Relaxed crystal structures

InHf6N3 (P21/m), relaxed in r2SCAN:
{"group": "P2_1/m", "cell": {"a": 10.265, "b": 3.195, "c": 10.208, "beta": 107.38}, "sites": [["In", "2e", 0.1069, 0.25, 0.3778], ["Hf", "2e", 0.0537, 0.25, 0.8837], ["Hf", "2e", 0.256, 0.25, 0.1738], ["Hf", "2e", 0.4597, 0.25, 0.7431], ["Hf", "2e", 0.6314, 0.25, 0.5388], ["Hf", "2e", 0.6527, 0.25, 0.0424], ["Hf", "2e", 0.8212, 0.25, 0.3446], ["N", "2e", 0.2482, 0.25, 0.7997], ["N", "2e", 0.4458, 0.25, 0.3564], ["N", "2e", 0.8586, 0.25, 0.9691]]}

GaZr6N3 (P21/m), relaxed in r2SCAN:
{"group": "P2_1/m", "cell": {"a": 10.149, "b": 3.258, "c": 10.241, "beta": 109}, "sites": [["Ga", "2e", 0.1152, 0.25, 0.372], ["Zr", "2e", 0.0438, 0.25, 0.8719], ["Zr", "2e", 0.2571, 0.25, 0.1679], ["Zr", "2e", 0.4492, 0.25, 0.7347], ["Zr", "2e", 0.6369, 0.25, 0.5497], ["Zr", "2e", 0.6592, 0.25, 0.0552], ["Zr", "2e", 0.844, 0.25, 0.3657], ["N", "2e", 0.2357, 0.25, 0.784], ["N", "2e", 0.4521, 0.25, 0.3546], ["N", "2e", 0.8579, 0.25, 0.9774]]}

AlHf6N3 (P21/m), relaxed in r2SCAN:
{"group": "P2_1/m", "cell": {"a": 10.094, "b": 3.188, "c": 10.104, "beta": 108.24}, "sites": [["Al", "2e", 0.1132, 0.25, 0.3749], ["Hf", "2e", 0.0465, 0.25, 0.8743], ["Hf", "2e", 0.2561, 0.25, 0.1709], ["Hf", "2e", 0.4524, 0.25, 0.738], ["Hf", "2e", 0.6364, 0.25, 0.5456], ["Hf", "2e", 0.6531, 0.25, 0.0487], ["Hf", "2e", 0.8378, 0.25, 0.3597], ["N", "2e", 0.2393, 0.25, 0.7906], ["N", "2e", 0.4504, 0.25, 0.3556], ["N", "2e", 0.8583, 0.25, 0.9761]]}

AlZr6N3 (P21/m), relaxed in r2SCAN:
{"group": "P2_1/m", "cell": {"a": 10.208, "b": 3.249, "c": 10.294, "beta": 108.63}, "sites": [["Al", "2e", 0.1148, 0.25, 0.3747], ["Zr", "2e", 0.0454, 0.25, 0.8747], ["Zr", "2e", 0.2565, 0.25, 0.1693], ["Zr", "2e", 0.4504, 0.25, 0.7357], ["Zr", "2e", 0.635, 0.25, 0.5485], ["Zr", "2e", 0.6585, 0.25, 0.0533], ["Zr", "2e", 0.8401, 0.25, 0.3602], ["N", "2e", 0.2395, 0.25, 0.7886], ["N", "2e", 0.4523, 0.25, 0.3538], ["N", "2e", 0.8567, 0.25, 0.9757]]}

GaTi6N3 (P21/m), relaxed in r2SCAN:
{"group": "P2_1/m", "cell": {"a": 9.348, "b": 2.988, "c": 9.432, "beta": 108.31}, "sites": [["Ga", "2e", 0.114, 0.25, 0.3749], ["Ti", "2e", 0.049, 0.25, 0.8782], ["Ti", "2e", 0.2591, 0.25, 0.1686], ["Ti", "2e", 0.4525, 0.25, 0.7378], ["Ti", "2e", 0.6325, 0.25, 0.5475], ["Ti", "2e", 0.658, 0.25, 0.0541], ["Ti", "2e", 0.836, 0.25, 0.3605], ["N", "2e", 0.2434, 0.25, 0.7893], ["N", "2e", 0.4526, 0.25, 0.3529], ["N", "2e", 0.8536, 0.25, 0.973]]}

InHf6N3 (P21/m), relaxed in PBEsol:
{"group": "P2_1/m", "cell": {"a": 10.155, "b": 3.176, "c": 10.146, "beta": 107.14}, "sites": [["In", "2e", 0.1067, 0.25, 0.3782], ["Hf", "2e", 0.0537, 0.25, 0.884], ["Hf", "2e", 0.256, 0.25, 0.1739], ["Hf", "2e", 0.4588, 0.25, 0.7426], ["Hf", "2e", 0.6317, 0.25, 0.5394], ["Hf", "2e", 0.6533, 0.25, 0.043], ["Hf", "2e", 0.821, 0.25, 0.3445], ["N", "2e", 0.2498, 0.25, 0.8011], ["N", "2e", 0.4467, 0.25, 0.3556], ["N", "2e", 0.857, 0.25, 0.9685]]}

GaHf6N3 (P21/m), relaxed in LDA:
{"group": "P2_1/m", "cell": {"a": 9.856, "b": 3.154, "c": 9.908, "beta": 108.69}, "sites": [["Ga", "2e", 0.1138, 0.25, 0.3727], ["Hf", "2e", 0.0442, 0.25, 0.8709], ["Hf", "2e", 0.2561, 0.25, 0.1694], ["Hf", "2e", 0.45, 0.25, 0.737], ["Hf", "2e", 0.6382, 0.25, 0.5472], ["Hf", "2e", 0.6562, 0.25, 0.051], ["Hf", "2e", 0.8428, 0.25, 0.3665], ["N", "2e", 0.2372, 0.25, 0.787], ["N", "2e", 0.4508, 0.25, 0.3552], ["N", "2e", 0.8586, 0.25, 0.9769]]}

GaZr6N3 (P21/m), relaxed in LDA:
{"group": "P2_1/m", "cell": {"a": 9.962, "b": 3.208, "c": 10.086, "beta": 108.91}, "sites": [["Ga", "2e", 0.1149, 0.25, 0.3726], ["Zr", "2e", 0.0435, 0.25, 0.8715], ["Zr", "2e", 0.2559, 0.25, 0.1684], ["Zr", "2e", 0.4486, 0.25, 0.735], ["Zr", "2e", 0.6374, 0.25, 0.5496], ["Zr", "2e", 0.6616, 0.25, 0.0551], ["Zr", "2e", 0.8442, 0.25, 0.3668], ["N", "2e", 0.2373, 0.25, 0.7858], ["N", "2e", 0.4525, 0.25, 0.3539], ["N", "2e", 0.8576, 0.25, 0.9766]]}
